Relaxed crystal structures

CsAuTe2Se (C2/c), relaxed in r2SCAN+rVV10:
{"group": "C2/c", "cell": {"a": 6.848, "b": 13.449, "c": 8.12, "beta": 107.58}, "sites": [["Cs", "4e", 0, 0.1753, 0.25], ["Au", "4e", 0, 0.4439, 0.25], ["Te", "8f", 0.2295, 0.4238, 0.0483], ["Se", "4e", 0, 0.8033, 0.25]]}

CsNaTe (P4/nmm), relaxed in r2SCAN+rVV10:
{"group": "P4/nmm", "origin": 2, "cell": {"a": 5.278, "c": 8.508}, "sites": [["Cs", "2c", 0.25, 0.25, 0.3449], ["Na", "2a", 0.75, 0.25, 0], ["Te", "2c", 0.25, 0.25, 0.7998]]}
